Relaxed surfaces of WV13Ta6S38 (P-3)

Miller indices refer to the conventional cell with roughly a = 14.7 Å, c = 5.9 Å. A slab's termination, or an adsorbate's site, needn't be the most stable one. Unless it was free, the lattice is the bulk crystal's, which may come from another functional.

A (0001) slab (76 S, 12 Ta, 26 V and 2 W atoms, net moment 36.9 μB), relaxed in RPBE with the first 58 atoms held:
116
Lattice="14.8974 0 0 -7.4487 12.9015 0 0 0 25.7939" pbc="T T F"
V 0 0 10.573
V 8.831 0.699 10.555
Ta 3.374 1.465 10.58
Ta 11.942 2.189 10.58
V 6.487 2.791 10.551
Ta 0.418 3.654 10.565
V 9.237 4.222 10.551
V 3.639 4.904 10.555
V -2.427 5.603 10.591
V 6.623 5.888 10.551
V 0.826 7.013 10.594
V 9.876 7.298 10.555
V 3.81 7.998 10.591
V -1.788 8.68 10.594
Ta 7.031 9.247 10.58
V 0.962 10.11 10.594
Ta -4.493 10.712 10.565
Ta 4.075 11.436 10.565
V -1.383 12.202 10.591
S 7.054 0.926 12.007
S 10.093 2.308 11.997
S 4.401 3.006 11.997
S -1.577 3.65 11.977
S 1.609 5.078 11.995
S 10.569 5.645 12.007
S 4.724 6.33 12.007
S -1.137 7.006 12.022
S 7.852 7.587 11.997
S 1.949 8.414 12.022
S -3.856 8.969 11.995
S 5.076 9.711 11.977
S -0.813 10.383 12.022
S 2.247 11.756 11.995
S -3.499 12.442 11.977
S 12.968 0.225 12.098
S 1.159 1.558 12.098
S 7.449 4.301 12.065
S 8.218 11.118 12.098
W 0 0 13.696
S -0.769 1.783 15.293
S 0 8.601 15.326
S 6.289 11.344 15.293
S -5.52 12.676 15.293
S 10.948 0.46 15.414
S 5.202 1.145 15.396
S 8.262 2.519 15.37
S 2.373 3.191 15.414
S 11.305 3.932 15.396
S 5.499 4.487 15.37
S -0.403 5.315 15.395
S 8.585 5.895 15.37
S 2.725 6.572 15.385
S -3.12 7.256 15.385
S 5.84 7.824 15.396
S 9.026 9.251 15.414
S 3.048 9.895 15.395
S -2.645 10.593 15.395
S 0.395 11.975 15.385
W 0 0 8.38
S -0.881 2.036 8.91
S 6.126 11.12 8.91
S -5.244 12.647 8.91
S 5.212 1.154 9.144
S 8.259 2.519 9.11
S 11.293 3.937 9.144
S 5.501 4.489 9.11
S -0.398 5.327 9.143
S 8.586 5.893 9.11
S 2.726 6.573 9.126
S -3.119 7.254 9.126
S 5.842 7.811 9.144
S 0 8.601 9.071
S 3.034 9.893 9.143
S -2.636 10.583 9.143
S 0.393 11.976 9.126
S 10.953 0.458 9.155
S 2.369 3.186 9.155
S 9.024 9.257 9.155
V 0 0 16.512
V 8.819 0.694 16.812
V 6.501 2.776 16.792
V 9.242 4.242 16.792
V 3.64 4.917 16.812
V -2.408 5.605 16.817
V 6.603 5.883 16.792
V 0.805 7.012 16.839
V 9.887 7.29 16.812
V 3.799 8.013 16.817
V -1.779 8.699 16.839
V 0.974 10.093 16.839
V -1.391 12.185 16.817
Ta 3.379 1.553 16.914
Ta 11.863 2.15 16.914
Ta 0.505 3.681 16.901
Ta 7.104 9.199 16.914
Ta -4.514 10.624 16.901
Ta 4.009 11.499 16.901
S 12.967 0.224 18.101
S 1.16 1.56 18.101
S 8.22 11.117 18.101
S -1.567 3.63 18.213
S 5.089 9.73 18.213
S -3.522 12.444 18.213
S 7.04 0.918 18.263
S 10.048 2.314 18.315
S 4.429 3.042 18.315
S 7.449 4.301 18.316
S 1.634 5.114 18.317
S 10.582 5.638 18.263
S 4.724 6.345 18.263
S -1.145 7.012 18.283
S 7.869 7.545 18.315
S 1.948 8.404 18.283
S -3.837 8.929 18.317
S -0.804 10.387 18.283
S 2.202 11.76 18.317

A (0001) slab (76 S, 12 Ta, 26 V and 2 W atoms, net moment 37 μB), relaxed in RPBE with the first 59 atoms held:
116
Lattice="14.8974 0 0 -7.4487 12.9015 0 0 0 25.7939" pbc="T T F"
W 0 0 7.13
S -0.881 2.036 7.66
S 6.126 11.12 7.66
S -5.244 12.647 7.66
S 0 8.601 7.821
S 10.953 0.458 7.905
S 5.212 1.154 7.894
S 8.259 2.519 7.86
S 2.369 3.186 7.905
S 11.293 3.937 7.894
S 5.501 4.489 7.86
S -0.398 5.327 7.893
S 8.586 5.893 7.86
S 2.726 6.573 7.876
S -3.119 7.254 7.876
S 5.842 7.811 7.894
S 9.024 9.257 7.905
S 3.034 9.893 7.893
S -2.636 10.583 7.893
S 0.393 11.976 7.876
V 0 0 9.323
V 8.831 0.699 9.305
Ta 3.374 1.465 9.33
Ta 11.942 2.189 9.33
V 6.487 2.791 9.301
Ta 0.418 3.654 9.315
V 9.237 4.222 9.301
V 3.639 4.904 9.305
V -2.427 5.603 9.341
V 6.623 5.888 9.301
V 0.826 7.013 9.344
V 9.876 7.298 9.305
V 3.81 7.998 9.341
V -1.788 8.68 9.344
Ta 7.031 9.247 9.33
V 0.962 10.11 9.344
Ta -4.493 10.712 9.315
Ta 4.075 11.436 9.315
V -1.383 12.202 9.341
S 10.093 2.308 10.747
S 4.401 3.006 10.747
S -1.577 3.65 10.727
S 1.609 5.078 10.745
S 7.852 7.587 10.747
S -3.856 8.969 10.745
S 5.076 9.711 10.727
S 2.247 11.756 10.745
S -3.499 12.442 10.727
S 12.968 0.225 10.848
S 7.054 0.926 10.757
S 1.159 1.558 10.848
S 7.449 4.301 10.815
S 10.569 5.645 10.757
S 4.724 6.33 10.757
S -1.137 7.006 10.772
S 1.949 8.414 10.772
S -0.813 10.383 10.772
S 8.218 11.118 10.848
W 0 0 12.446
S -0.788 1.816 13.929
S 6.269 11.311 13.929
S -5.482 12.675 13.929
S 10.798 0.47 14.282
S 5.2 1.18 14.348
S 2.457 3.315 14.282
S 11.275 3.914 14.348
S -0.363 5.323 14.334
S 2.738 6.608 14.347
S -3.095 7.226 14.347
S 5.871 7.808 14.348
S 0 8.601 14.279
S 9.091 9.116 14.282
S 3.02 9.926 14.334
S -2.657 10.554 14.334
S 0.357 11.969 14.347
S 8.239 2.527 14.354
S 5.518 4.503 14.354
S 8.589 5.871 14.354
V 0 0 15.088
V 8.768 0.692 15.775
Ta 3.381 1.621 15.798
Ta 11.803 2.117 15.798
V 6.494 2.793 15.787
Ta 0.561 3.711 15.794
V 9.232 4.227 15.787
V 3.664 4.962 15.775
V -2.385 5.574 15.777
V 6.621 5.881 15.787
V 0.83 7.033 15.799
V 9.914 7.247 15.775
V 3.814 8.049 15.777
V -1.773 8.667 15.799
Ta 7.162 9.163 15.798
V 0.943 10.104 15.799
Ta -4.515 10.56 15.794
Ta 3.954 11.532 15.794
V -1.429 12.18 15.777
S 13.046 0.213 16.798
S 1.11 1.497 16.798
S 8.19 11.191 16.798
S -1.536 3.559 17.06
S 5.135 9.792 17.06
S -3.599 12.453 17.06
S 7 0.908 17.238
S 10.611 5.609 17.238
S 4.735 6.385 17.238
S -1.129 6.99 17.244
S 1.959 8.429 17.244
S -0.831 10.384 17.244
S 10.057 2.284 17.269
S 4.398 3.05 17.269
S 7.449 4.301 17.32
S 1.639 5.111 17.264
S 7.891 7.568 17.269
S -3.842 8.927 17.264
S 2.203 11.766 17.264

A (0001) slab with C added as an adsorbate (1 C, 76 S, 12 Ta, 26 V and 2 W atoms, net moment 35.2 μB), relaxed in RPBE with the first 77 atoms held:
117
Lattice="14.8974 0 0 -7.4487 12.9015 0 0 0 25.7939" pbc="T T F"
S 10.048 2.314 6.229
S 4.429 3.042 6.229
S 7.449 4.301 6.228
S 1.634 5.114 6.227
S 7.869 7.545 6.229
S -3.837 8.929 6.227
S 2.202 11.76 6.227
S 7.04 0.918 6.281
S -1.567 3.63 6.331
S 10.582 5.638 6.281
S 4.724 6.345 6.281
S -1.145 7.012 6.26
S 1.948 8.404 6.26
S 5.089 9.73 6.331
S -0.804 10.387 6.26
S -3.522 12.444 6.331
S 12.967 0.224 6.443
S 1.16 1.56 6.443
S 8.22 11.117 6.443
Ta 3.379 1.553 7.63
Ta 11.863 2.15 7.63
Ta 0.505 3.681 7.642
Ta 7.104 9.199 7.63
Ta -4.514 10.624 7.642
Ta 4.009 11.499 7.642
V 8.819 0.694 7.732
V 3.64 4.917 7.732
V -2.408 5.605 7.727
V 0.805 7.012 7.705
V 9.887 7.29 7.732
V 3.799 8.013 7.727
V -1.779 8.699 7.705
V 0.974 10.093 7.705
V -1.391 12.185 7.727
V 6.501 2.776 7.752
V 9.242 4.242 7.752
V 6.603 5.883 7.752
V 0 0 8.032
S 10.948 0.46 9.13
S 5.202 1.145 9.148
S 2.373 3.191 9.13
S 11.305 3.932 9.148
S -0.403 5.315 9.149
S 5.84 7.824 9.148
S 9.026 9.251 9.13
S 3.048 9.895 9.149
S -2.645 10.593 9.149
S 8.262 2.519 9.174
S 5.499 4.487 9.174
S 8.585 5.895 9.174
S 2.725 6.572 9.159
S -3.12 7.256 9.159
S 0 8.601 9.218
S 0.395 11.975 9.159
S -0.769 1.783 9.251
S 6.289 11.344 9.251
S -5.52 12.676 9.251
W 0 0 10.848
S 12.968 0.225 12.446
S 1.159 1.558 12.446
S 8.218 11.118 12.446
S 7.054 0.926 12.537
S 10.093 2.308 12.547
S 4.401 3.006 12.547
S 7.449 4.301 12.479
S 1.609 5.078 12.549
S 10.569 5.645 12.537
S 4.724 6.33 12.537
S -1.137 7.006 12.522
S 7.852 7.587 12.547
S 1.949 8.414 12.522
S -3.856 8.969 12.549
S -0.813 10.383 12.522
S 2.247 11.756 12.549
S -1.577 3.65 12.567
S 5.076 9.711 12.567
S -3.499 12.442 12.567
V 0 0 13.868
V 8.827 0.7 14.009
Ta 3.424 1.478 13.956
Ta 11.906 2.226 13.956
V 6.504 2.791 14.007
Ta 0.42 3.708 13.974
V 9.228 4.237 14.007
V 3.641 4.907 14.009
V -2.424 5.605 13.962
V 6.614 5.873 14.007
V 0.831 7.026 13.967
V 9.877 7.295 14.009
V 3.806 8 13.962
V -1.779 8.669 13.967
Ta 7.017 9.198 13.956
V 0.948 10.108 13.967
Ta -4.448 10.684 13.974
Ta 4.028 11.412 13.974
V -1.382 12.198 13.962
S 10.96 0.459 15.37
S 5.224 1.158 15.416
S 8.266 2.522 15.448
S 2.366 3.181 15.37
S 11.283 3.945 15.416
S 5.5 4.481 15.448
S -0.397 5.341 15.419
S 8.58 5.898 15.448
S 2.726 6.574 15.43
S -3.118 7.253 15.43
S 5.84 7.799 15.416
S 9.02 9.262 15.37
S 3.021 9.887 15.419
S -2.625 10.574 15.419
S 0.392 11.975 15.43
S -0.828 1.912 15.506
S 0 8.601 15.493
S 6.207 11.229 15.506
S -5.379 12.662 15.506
W 0 0 16.57
C 0 0 18.329

A (0001) slab with C added as an adsorbate (1 C, 76 S, 12 Ta, 26 V and 2 W atoms, net moment 35.9 μB), relaxed in RPBE with the first 77 atoms held:
117
Lattice="14.8974 0 0 -7.4487 12.9015 0 0 0 25.7939" pbc="T T F"
S 10.048 2.314 6.229
S 4.429 3.042 6.229
S 7.449 4.301 6.228
S 1.634 5.114 6.227
S 7.869 7.545 6.229
S -3.837 8.929 6.227
S 2.202 11.76 6.227
S 7.04 0.918 6.281
S -1.567 3.63 6.331
S 10.582 5.638 6.281
S 4.724 6.345 6.281
S -1.145 7.012 6.26
S 1.948 8.404 6.26
S 5.089 9.73 6.331
S -0.804 10.387 6.26
S -3.522 12.444 6.331
S 12.967 0.224 6.443
S 1.16 1.56 6.443
S 8.22 11.117 6.443
Ta 3.379 1.553 7.63
Ta 11.863 2.15 7.63
Ta 0.505 3.681 7.642
Ta 7.104 9.199 7.63
Ta -4.514 10.624 7.642
Ta 4.009 11.499 7.642
V 8.819 0.694 7.732
V 3.64 4.917 7.732
V -2.408 5.605 7.727
V 0.805 7.012 7.705
V 9.887 7.29 7.732
V 3.799 8.013 7.727
V -1.779 8.699 7.705
V 0.974 10.093 7.705
V -1.391 12.185 7.727
V 6.501 2.776 7.752
V 9.242 4.242 7.752
V 6.603 5.883 7.752
V 0 0 8.032
S 10.948 0.46 9.13
S 5.202 1.145 9.148
S 2.373 3.191 9.13
S 11.305 3.932 9.148
S -0.403 5.315 9.149
S 5.84 7.824 9.148
S 9.026 9.251 9.13
S 3.048 9.895 9.149
S -2.645 10.593 9.149
S 8.262 2.519 9.174
S 5.499 4.487 9.174
S 8.585 5.895 9.174
S 2.725 6.572 9.159
S -3.12 7.256 9.159
S 0 8.601 9.218
S 0.395 11.975 9.159
S -0.769 1.783 9.251
S 6.289 11.344 9.251
S -5.52 12.676 9.251
W 0 0 10.848
S 12.968 0.225 12.446
S 1.159 1.558 12.446
S 8.218 11.118 12.446
S 7.054 0.926 12.537
S 10.093 2.308 12.547
S 4.401 3.006 12.547
S 7.449 4.301 12.479
S 1.609 5.078 12.549
S 10.569 5.645 12.537
S 4.724 6.33 12.537
S -1.137 7.006 12.522
S 7.852 7.587 12.547
S 1.949 8.414 12.522
S -3.856 8.969 12.549
S -0.813 10.383 12.522
S 2.247 11.756 12.549
S -1.577 3.65 12.567
S 5.076 9.711 12.567
S -3.499 12.442 12.567
V -7.429 12.899 13.777
V 8.823 0.703 13.989
Ta 3.491 1.474 13.989
Ta 11.881 2.354 14.004
V 6.508 2.798 14.012
Ta 0.383 3.819 14.03
V 9.21 4.253 14.008
V 3.633 4.894 14
V -2.444 5.63 13.965
V 6.605 5.85 14.004
V 0.824 7.041 13.962
V 9.866 7.308 14
V 3.788 7.976 13.966
V -1.78 8.67 13.961
Ta 6.949 9.096 14.017
V 0.935 10.102 13.964
Ta -4.388 10.673 13.999
Ta 3.975 11.295 14.017
V -1.369 12.195 13.963
S 11.099 0.442 15.415
S 5.289 1.166 15.436
S 8.28 2.523 15.442
S 2.337 3.153 15.361
S 5.492 4.462 15.449
S 8.558 5.91 15.446
S 2.709 6.555 15.43
S -3.133 7.277 15.431
S 8.998 9.296 15.36
S -2.569 10.552 15.433
S 0.409 11.978 15.426
S 11.208 4.032 15.455
S -0.415 5.444 15.46
S 5.794 7.7 15.461
S -0.012 8.605 15.492
S 2.93 9.823 15.455
S -0.978 2.327 15.585
S 5.969 10.857 15.585
S -4.931 12.61 15.813
C -6.586 12.803 16.016
W 13.97 0.107 16.121

A (0001) slab with C added as an adsorbate (1 C, 76 S, 12 Ta, 26 V and 2 W atoms, net moment 28.7 μB), relaxed in RPBE with the first 59 atoms held:
117
Lattice="14.8974 0 0 -7.4487 12.9015 0 0 0 25.7939" pbc="T T F"
W 0 0 7.13
S -0.881 2.036 7.66
S 6.126 11.12 7.66
S -5.244 12.647 7.66
S 0 8.601 7.821
S 10.953 0.458 7.905
S 5.212 1.154 7.894
S 8.259 2.519 7.86
S 2.369 3.186 7.905
S 11.293 3.937 7.894
S 5.501 4.489 7.86
S -0.398 5.327 7.893
S 8.586 5.893 7.86
S 2.726 6.573 7.876
S -3.119 7.254 7.876
S 5.842 7.811 7.894
S 9.024 9.257 7.905
S 3.034 9.893 7.893
S -2.636 10.583 7.893
S 0.393 11.976 7.876
V 0 0 9.323
V 8.831 0.699 9.305
Ta 3.374 1.465 9.33
Ta 11.942 2.189 9.33
V 6.487 2.791 9.301
Ta 0.418 3.654 9.315
V 9.237 4.222 9.301
V 3.639 4.904 9.305
V -2.427 5.603 9.341
V 6.623 5.888 9.301
V 0.826 7.013 9.344
V 9.876 7.298 9.305
V 3.81 7.998 9.341
V -1.788 8.68 9.344
Ta 7.031 9.247 9.33
V 0.962 10.11 9.344
Ta -4.493 10.712 9.315
Ta 4.075 11.436 9.315
V -1.383 12.202 9.341
S 10.093 2.308 10.747
S 4.401 3.006 10.747
S -1.577 3.65 10.727
S 1.609 5.078 10.745
S 7.852 7.587 10.747
S -3.856 8.969 10.745
S 5.076 9.711 10.727
S 2.247 11.756 10.745
S -3.499 12.442 10.727
S 12.968 0.225 10.848
S 7.054 0.926 10.757
S 1.159 1.558 10.848
S 7.449 4.301 10.815
S 10.569 5.645 10.757
S 4.724 6.33 10.757
S -1.137 7.006 10.772
S 1.949 8.414 10.772
S -0.813 10.383 10.772
S 8.218 11.118 10.848
W 0 0 12.446
S -0.789 1.83 13.948
S 6.246 11.302 13.919
S -5.475 12.679 13.943
S 11.239 3.805 14.142
S 10.807 0.397 14.228
S 5.191 1.226 14.245
S 2.454 3.333 14.195
S 9.091 9.125 14.171
S -2.653 10.637 14.181
S 8.273 2.516 14.272
S 5.524 4.529 14.273
S 8.632 5.908 14.292
S 2.799 6.629 14.259
S -3 7.24 14.302
S 5.882 7.828 14.283
S 0.019 8.613 14.329
S 0.376 11.912 14.331
S -0.372 5.409 14.357
S 2.955 9.877 14.381
V 7.42 12.862 15.13
V -2.57 5.279 15.472
Ta -4.543 10.646 15.621
V -1.419 12.212 15.638
V 8.785 0.68 15.706
Ta 3.38 1.617 15.723
Ta 11.877 2.007 15.725
V 6.515 2.799 15.678
Ta 0.587 3.682 15.704
V 9.323 4.248 15.682
V 3.643 4.983 15.702
V 6.648 5.896 15.688
V 10.04 7.317 15.661
V 3.923 8.05 15.735
Ta 7.206 9.188 15.749
V 1.004 6.975 15.768
V -1.878 8.979 15.767
Ta 3.938 11.481 15.789
V 0.973 9.942 15.967
S 13.035 0.186 16.839
S 1.112 1.53 16.791
S 8.203 11.186 16.795
S -1.574 3.598 16.944
S 5.176 9.771 17.037
S -3.6 12.483 16.978
S 7.005 0.944 17.135
S 10.708 5.615 17.12
C 0.537 8.432 17.136
S 10.101 2.27 17.167
S 4.42 3.057 17.174
S 7.506 4.307 17.195
S 1.665 5.057 17.217
S 4.802 6.35 17.182
S 7.956 7.575 17.18
S -3.883 9.016 17.166
S -0.917 10.633 17.227
S 2.194 11.747 17.268
S -0.838 7.459 17.497
S 2.22 8.197 17.572

A (0001) slab (76 S, 12 Ta, 26 V and 2 W atoms, net moment 37.1 μB), relaxed in RPBE with the first 77 atoms held:
116
Lattice="14.8974 0 0 -7.4487 12.9015 0 0 0 25.7939" pbc="T T F"
S 10.048 2.314 6.229
S 4.429 3.042 6.229
S 7.449 4.301 6.228
S 1.634 5.114 6.227
S 7.869 7.545 6.229
S -3.837 8.929 6.227
S 2.202 11.76 6.227
S 7.04 0.918 6.281
S -1.567 3.63 6.331
S 10.582 5.638 6.281
S 4.724 6.345 6.281
S -1.145 7.012 6.26
S 1.948 8.404 6.26
S 5.089 9.73 6.331
S -0.804 10.387 6.26
S -3.522 12.444 6.331
S 12.967 0.224 6.443
S 1.16 1.56 6.443
S 8.22 11.117 6.443
Ta 3.379 1.553 7.63
Ta 11.863 2.15 7.63
Ta 0.505 3.681 7.642
Ta 7.104 9.199 7.63
Ta -4.514 10.624 7.642
Ta 4.009 11.499 7.642
V 8.819 0.694 7.732
V 3.64 4.917 7.732
V -2.408 5.605 7.727
V 0.805 7.012 7.705
V 9.887 7.29 7.732
V 3.799 8.013 7.727
V -1.779 8.699 7.705
V 0.974 10.093 7.705
V -1.391 12.185 7.727
V 6.501 2.776 7.752
V 9.242 4.242 7.752
V 6.603 5.883 7.752
V 0 0 8.032
S 10.948 0.46 9.13
S 5.202 1.145 9.148
S 2.373 3.191 9.13
S 11.305 3.932 9.148
S -0.403 5.315 9.149
S 5.84 7.824 9.148
S 9.026 9.251 9.13
S 3.048 9.895 9.149
S -2.645 10.593 9.149
S 8.262 2.519 9.174
S 5.499 4.487 9.174
S 8.585 5.895 9.174
S 2.725 6.572 9.159
S -3.12 7.256 9.159
S 0 8.601 9.218
S 0.395 11.975 9.159
S -0.769 1.783 9.251
S 6.289 11.344 9.251
S -5.52 12.676 9.251
W 0 0 10.848
S 12.968 0.225 12.446
S 1.159 1.558 12.446
S 8.218 11.118 12.446
S 7.054 0.926 12.537
S 10.093 2.308 12.547
S 4.401 3.006 12.547
S 7.449 4.301 12.479
S 1.609 5.078 12.549
S 10.569 5.645 12.537
S 4.724 6.33 12.537
S -1.137 7.006 12.522
S 7.852 7.587 12.547
S 1.949 8.414 12.522
S -3.856 8.969 12.549
S -0.813 10.383 12.522
S 2.247 11.756 12.549
S -1.577 3.65 12.567
S 5.076 9.711 12.567
S -3.499 12.442 12.567
V 0.001 0 13.753
V 8.83 0.701 14
Ta 3.455 1.462 13.988
Ta 11.905 2.261 13.99
V 6.505 2.795 14.003
Ta 0.401 3.725 14.001
V 9.225 4.236 14.002
V 3.642 4.904 14.001
V -2.426 5.611 13.959
V 6.616 5.872 14.005
V 0.833 7.025 13.962
V 9.876 7.296 14.001
V 3.805 7.993 13.958
V -1.779 8.666 13.962
Ta 6.993 9.183 13.986
V 0.949 10.11 13.961
Ta -4.416 10.694 14.002
Ta 4.021 11.381 14.005
V -1.375 12.198 13.959
S 10.953 0.459 15.361
S 5.256 1.16 15.432
S 8.268 2.524 15.445
S 2.369 3.183 15.365
S 11.265 3.975 15.431
S 5.501 4.48 15.446
S -0.402 5.367 15.431
S 8.578 5.898 15.445
S 2.724 6.57 15.427
S -3.12 7.257 15.427
S 5.825 7.773 15.431
S 9.024 9.259 15.365
S 2.998 9.865 15.431
S -2.595 10.564 15.432
S 0.397 11.975 15.426
S 0.001 8.601 15.487
S -5.198 12.64 15.643
S -0.914 2.096 15.67
S 6.078 11.066 15.677
W 14.881 -0.001 15.933
